Relaxed surfaces of ZrNiW3O12 (R-3)

Miller indices refer to the conventional cell with roughly a = 9.5 Å, c = 24.6 Å. A slab's termination, or an adsorbate's site, needn't be the most stable one. Unless it was free, the lattice is the bulk crystal's, which may come from another functional.

A (01-12) slab with OH added as an adsorbate (1 H, 4 Ni, 49 O, 12 W and 4 Zr atoms, net moment 9 μB), relaxed in r2SCAN with the first 34 atoms held:
70
Lattice="9.4184 0 0 0 9.8073 0 0 0 28.7213" pbc="T T F"
O 4.166 1.499 6.339
O 0.971 7.095 6.389
O 1.542 1.632 7.62
O 1.092 4.428 7.637
W 3.308 1.159 7.772
W 1.474 6.253 7.792
O 3.218 6.478 8.051
O 3.434 9.248 8.148
Zr 0.136 2.859 8.391
O 8.298 1.194 8.489
O 7.833 4.033 8.475
Ni 4.633 7.718 8.482
O 6.187 8.988 8.475
O 5.937 6.239 8.58
O 4.031 2.118 9.144
O 0.56 6.864 9.178
W 7.299 0.069 9.494
W 6.831 5.093 9.544
O 0.561 2.986 10.337
O 4.329 7.862 10.433
O 8.306 8.787 10.416
O 5.699 4.05 10.481
O 6.325 1.075 10.633
O 7.847 5.928 10.697
Ni 9.407 7.191 11.037
Zr 4.721 2.342 11.076
O 1.634 8.304 11.394
O 3.585 0.634 11.56
W 3.327 8.657 11.636
O 3.093 3.486 11.72
O 1.052 5.518 11.708
W 1.327 3.803 11.796
O 8.761 7.413 12.953
O 3.862 8.076 13.253
O 5.582 2.488 12.963
O 0.626 3.164 13.26
W 8.096 6.813 14.444
O 6.331 7.128 14.505
W 6.028 1.973 14.628
O 8.382 5.105 14.604
O 5.808 0.177 14.69
O 7.696 2.399 14.95
Zr 4.698 8.262 15.139
Ni 0.022 3.416 15.203
O 1.595 4.693 15.424
O 3.052 9.483 15.55
O 4.879 2.756 15.705
O 3.754 6.539 15.748
O 1.148 1.829 15.803
O 8.863 7.693 15.866
W 2.577 5.499 16.625
W 2.154 0.725 16.709
O 9.063 3.736 17.136
O 5.353 8.531 17.089
O 6.25 4.333 17.485
O 3.42 4.335 17.606
O 6.207 1.463 17.653
O 3.332 1.561 17.693
O 1.563 6.57 17.68
O 1.151 9.434 17.748
Ni 4.836 2.95 17.757
Zr 9.308 7.786 17.801
W 7.854 4.426 18.232
W 6.174 9.617 18.297
O 8.306 6.208 18.524
O 7.885 9.023 18.542
O 4.866 3.014 19.574
O 7.792 3.526 19.703
O 5.321 9.594 19.771
H 5.792 3.003 19.896

A (01-12) slab with OH added as an adsorbate (1 H, 4 Ni, 49 O, 12 W and 4 Zr atoms, net moment 7 μB), relaxed in r2SCAN with the first 34 atoms held:
70
Lattice="9.4184 0 0 0 9.8073 0 0 0 28.7213" pbc="T T F"
O 4.166 1.499 6.339
O 0.971 7.095 6.389
O 1.542 1.632 7.62
O 1.092 4.428 7.637
W 3.308 1.159 7.772
W 1.474 6.253 7.792
O 3.218 6.478 8.051
O 3.434 9.248 8.148
Zr 0.136 2.859 8.391
O 8.298 1.194 8.489
O 7.833 4.033 8.475
Ni 4.633 7.718 8.482
O 6.187 8.988 8.475
O 5.937 6.239 8.58
O 4.031 2.118 9.144
O 0.56 6.864 9.178
W 7.299 0.069 9.494
W 6.831 5.093 9.544
O 0.561 2.986 10.337
O 4.329 7.862 10.433
O 8.306 8.787 10.416
O 5.699 4.05 10.481
O 6.325 1.075 10.633
O 7.847 5.928 10.697
Ni 9.407 7.191 11.037
Zr 4.721 2.342 11.076
O 1.634 8.304 11.394
O 3.585 0.634 11.56
W 3.327 8.657 11.636
O 3.093 3.486 11.72
O 1.052 5.518 11.708
W 1.327 3.803 11.796
O 8.761 7.413 12.953
O 3.862 8.076 13.253
O 5.636 2.476 12.93
O 0.608 3.176 13.256
W 8.21 6.885 14.531
W 6.02 1.991 14.604
O 5.804 0.21 14.734
O 8.424 5.151 14.679
O 6.427 7.255 14.708
O 7.67 2.431 14.957
Zr 4.709 8.243 15.13
Ni 9.411 3.452 15.185
O 1.656 4.6 15.43
O 3.074 9.589 15.422
O 4.807 2.838 15.59
O 1.135 1.862 15.732
O 3.739 6.525 15.751
O 9.107 7.702 15.844
W 2.179 0.777 16.606
W 2.602 5.44 16.627
O 8.933 3.676 17.109
O 5.091 8.632 17.145
Ni 4.715 2.926 17.546
O 3.371 1.636 17.647
O 6.004 1.603 17.647
O 1.541 6.432 17.644
O 1.212 9.482 17.611
O 6.025 4.175 17.654
O 3.462 4.276 17.673
O 8.048 6.244 18.139
Zr 9.373 7.816 18.086
W 7.748 4.445 18.172
O 7.772 9.146 18.189
W 6.066 9.696 18.236
O 8.007 3.834 19.749
O 5.439 9.567 19.814
O 0.409 7.837 19.929
H 0.747 7.793 20.821

A (01-12) slab (4 Ni, 48 O, 12 W and 4 Zr atoms, net moment 8 μB), relaxed in r2SCAN with the first 34 atoms held:
68
Lattice="9.4184 0 0 0 9.8073 0 0 0 28.7213" pbc="T T F"
O 4.166 1.499 6.339
O 0.971 7.095 6.389
O 1.542 1.632 7.62
O 1.092 4.428 7.637
W 3.308 1.159 7.772
W 1.474 6.253 7.792
O 3.218 6.478 8.051
O 3.434 9.248 8.148
Zr 0.136 2.859 8.391
O 8.298 1.194 8.489
O 7.833 4.033 8.475
Ni 4.633 7.718 8.482
O 6.187 8.988 8.475
O 5.937 6.239 8.58
O 4.031 2.118 9.144
O 0.56 6.864 9.178
W 7.299 0.069 9.494
W 6.831 5.093 9.544
O 0.561 2.986 10.337
O 4.329 7.862 10.433
O 8.306 8.787 10.416
O 5.699 4.05 10.481
O 6.325 1.075 10.633
O 7.847 5.928 10.697
Ni 9.407 7.191 11.037
Zr 4.721 2.342 11.076
O 1.634 8.304 11.394
O 3.585 0.634 11.56
W 3.327 8.657 11.636
O 3.093 3.486 11.72
O 1.052 5.518 11.708
W 1.327 3.803 11.796
O 8.761 7.413 12.953
O 3.862 8.076 13.253
O 5.556 2.495 12.969
O 0.658 3.154 13.268
W 8.089 6.765 14.425
O 8.365 5.05 14.51
O 6.324 7.082 14.497
W 6.093 1.911 14.584
O 5.835 0.126 14.658
O 7.785 2.264 14.827
Zr 4.699 8.228 15.144
Ni 0.013 3.378 15.184
O 1.574 4.642 15.519
O 3.094 9.496 15.588
O 3.722 6.52 15.742
O 1.11 1.782 15.808
O 5.093 2.702 15.79
O 8.852 7.58 15.887
W 2.119 0.692 16.728
W 2.588 5.475 16.675
O 8.859 3.709 17.041
O 5.392 8.455 17.075
O 3.48 4.328 17.641
O 3.231 1.58 17.748
Ni 4.784 2.852 17.741
O 1.584 6.534 17.744
O 1.123 9.371 17.733
Zr 9.283 7.708 17.831
O 5.987 1.324 18.079
O 6.199 4.095 18.164
W 7.943 4.316 18.428
W 6.114 9.413 18.449
O 8.329 6.14 18.592
O 7.879 8.939 18.601
O 8.441 3.465 19.828
O 5.256 9.067 19.881

A (01-12) slab (4 Ni, 48 O, 12 W and 4 Zr atoms, net moment 8 μB), relaxed in HSE06+D4 with the first 34 atoms held:
68
Lattice="9.4184 0 0 0 9.8073 0 0 0 28.7213" pbc="T T F"
O 4.166 1.499 6.339
O 0.971 7.095 6.389
O 1.542 1.632 7.62
O 1.092 4.428 7.637
W 3.308 1.159 7.772
W 1.474 6.253 7.792
O 3.218 6.478 8.051
O 3.434 9.248 8.148
Zr 0.136 2.859 8.391
O 8.298 1.194 8.489
O 7.833 4.033 8.475
Ni 4.633 7.718 8.482
O 6.187 8.988 8.475
O 5.937 6.239 8.58
O 4.031 2.118 9.144
O 0.56 6.864 9.178
W 7.299 0.069 9.494
W 6.831 5.093 9.544
O 0.561 2.986 10.337
O 4.329 7.862 10.433
O 8.306 8.787 10.416
O 5.699 4.05 10.481
O 6.325 1.075 10.633
O 7.847 5.928 10.697
Ni 9.407 7.191 11.037
Zr 4.721 2.342 11.076
O 1.634 8.304 11.394
O 3.585 0.634 11.56
W 3.327 8.657 11.636
O 3.093 3.486 11.72
O 1.052 5.518 11.708
W 1.327 3.803 11.796
O 8.761 7.413 12.953
O 3.862 8.076 13.253
O 5.552 2.483 12.952
O 0.656 3.15 13.25
W 8.082 6.768 14.409
O 8.351 5.064 14.5
O 6.325 7.094 14.479
O 5.819 0.124 14.639
W 6.089 1.897 14.559
O 7.774 2.239 14.797
Zr 4.702 8.222 15.126
Ni 0.011 3.358 15.173
O 1.598 4.635 15.505
O 3.105 9.478 15.587
O 3.736 6.513 15.708
O 1.122 1.744 15.772
O 5.107 2.692 15.761
O 8.844 7.576 15.867
W 2.605 5.478 16.641
W 2.122 0.676 16.705
O 8.86 3.678 17.035
O 5.398 8.442 17.044
O 3.489 4.348 17.617
O 3.21 1.578 17.719
Ni 4.791 2.849 17.729
O 1.597 6.545 17.684
O 1.121 9.362 17.7
Zr 9.291 7.701 17.796
O 5.972 1.288 18.077
O 6.225 4.083 18.163
W 7.961 4.304 18.412
W 6.113 9.382 18.421
O 8.36 6.122 18.538
O 7.875 8.911 18.553
O 8.468 3.479 19.813
O 5.264 9.01 19.841

A (01-12) slab with OH added as an adsorbate (1 H, 4 Ni, 49 O, 12 W and 4 Zr atoms, net moment 7 μB), relaxed in HSE06+D4 with the first 34 atoms held:
70
Lattice="9.4184 0 0 0 9.8073 0 0 0 28.7213" pbc="T T F"
O 4.166 1.499 6.339
O 0.971 7.095 6.389
O 1.542 1.632 7.62
O 1.092 4.428 7.637
W 3.308 1.159 7.772
W 1.474 6.253 7.792
O 3.218 6.478 8.051
O 3.434 9.248 8.148
Zr 0.136 2.859 8.391
O 8.298 1.194 8.489
O 7.833 4.033 8.475
Ni 4.633 7.718 8.482
O 6.187 8.988 8.475
O 5.937 6.239 8.58
O 4.031 2.118 9.144
O 0.56 6.864 9.178
W 7.299 0.069 9.494
W 6.831 5.093 9.544
O 0.561 2.986 10.337
O 4.329 7.862 10.433
O 8.306 8.787 10.416
O 5.699 4.05 10.481
O 6.325 1.075 10.633
O 7.847 5.928 10.697
Ni 9.407 7.191 11.037
Zr 4.721 2.342 11.076
O 1.634 8.304 11.394
O 3.585 0.634 11.56
W 3.327 8.657 11.636
O 3.093 3.486 11.72
O 1.052 5.518 11.708
W 1.327 3.803 11.796
O 8.761 7.413 12.953
O 3.862 8.076 13.253
O 5.625 2.49 12.912
O 0.613 3.165 13.237
W 8.2 6.876 14.51
W 6.034 1.964 14.562
O 8.406 5.151 14.649
O 5.81 0.192 14.679
O 6.425 7.25 14.686
O 7.68 2.375 14.916
Zr 4.719 8.24 15.107
Ni 9.405 3.436 15.169
O 1.672 4.604 15.41
O 3.103 9.594 15.422
O 4.876 2.779 15.608
O 1.144 1.831 15.71
O 3.743 6.532 15.721
O 9.095 7.682 15.819
W 2.181 0.762 16.588
W 2.617 5.444 16.591
O 8.899 3.655 17.097
O 5.122 8.623 17.106
O 3.335 1.65 17.633
Ni 4.709 2.903 17.572
O 3.485 4.279 17.615
O 1.552 6.428 17.597
O 1.219 9.454 17.57
O 6.026 4.127 17.714
O 5.948 1.565 17.786
Zr 9.376 7.798 18.04
O 8.053 6.23 18.081
O 7.79 9.136 18.137
W 7.754 4.439 18.172
W 6.079 9.635 18.247
O 8.069 3.874 19.745
O 5.481 9.376 19.811
O 0.392 7.803 19.875
H 0.658 7.727 20.786
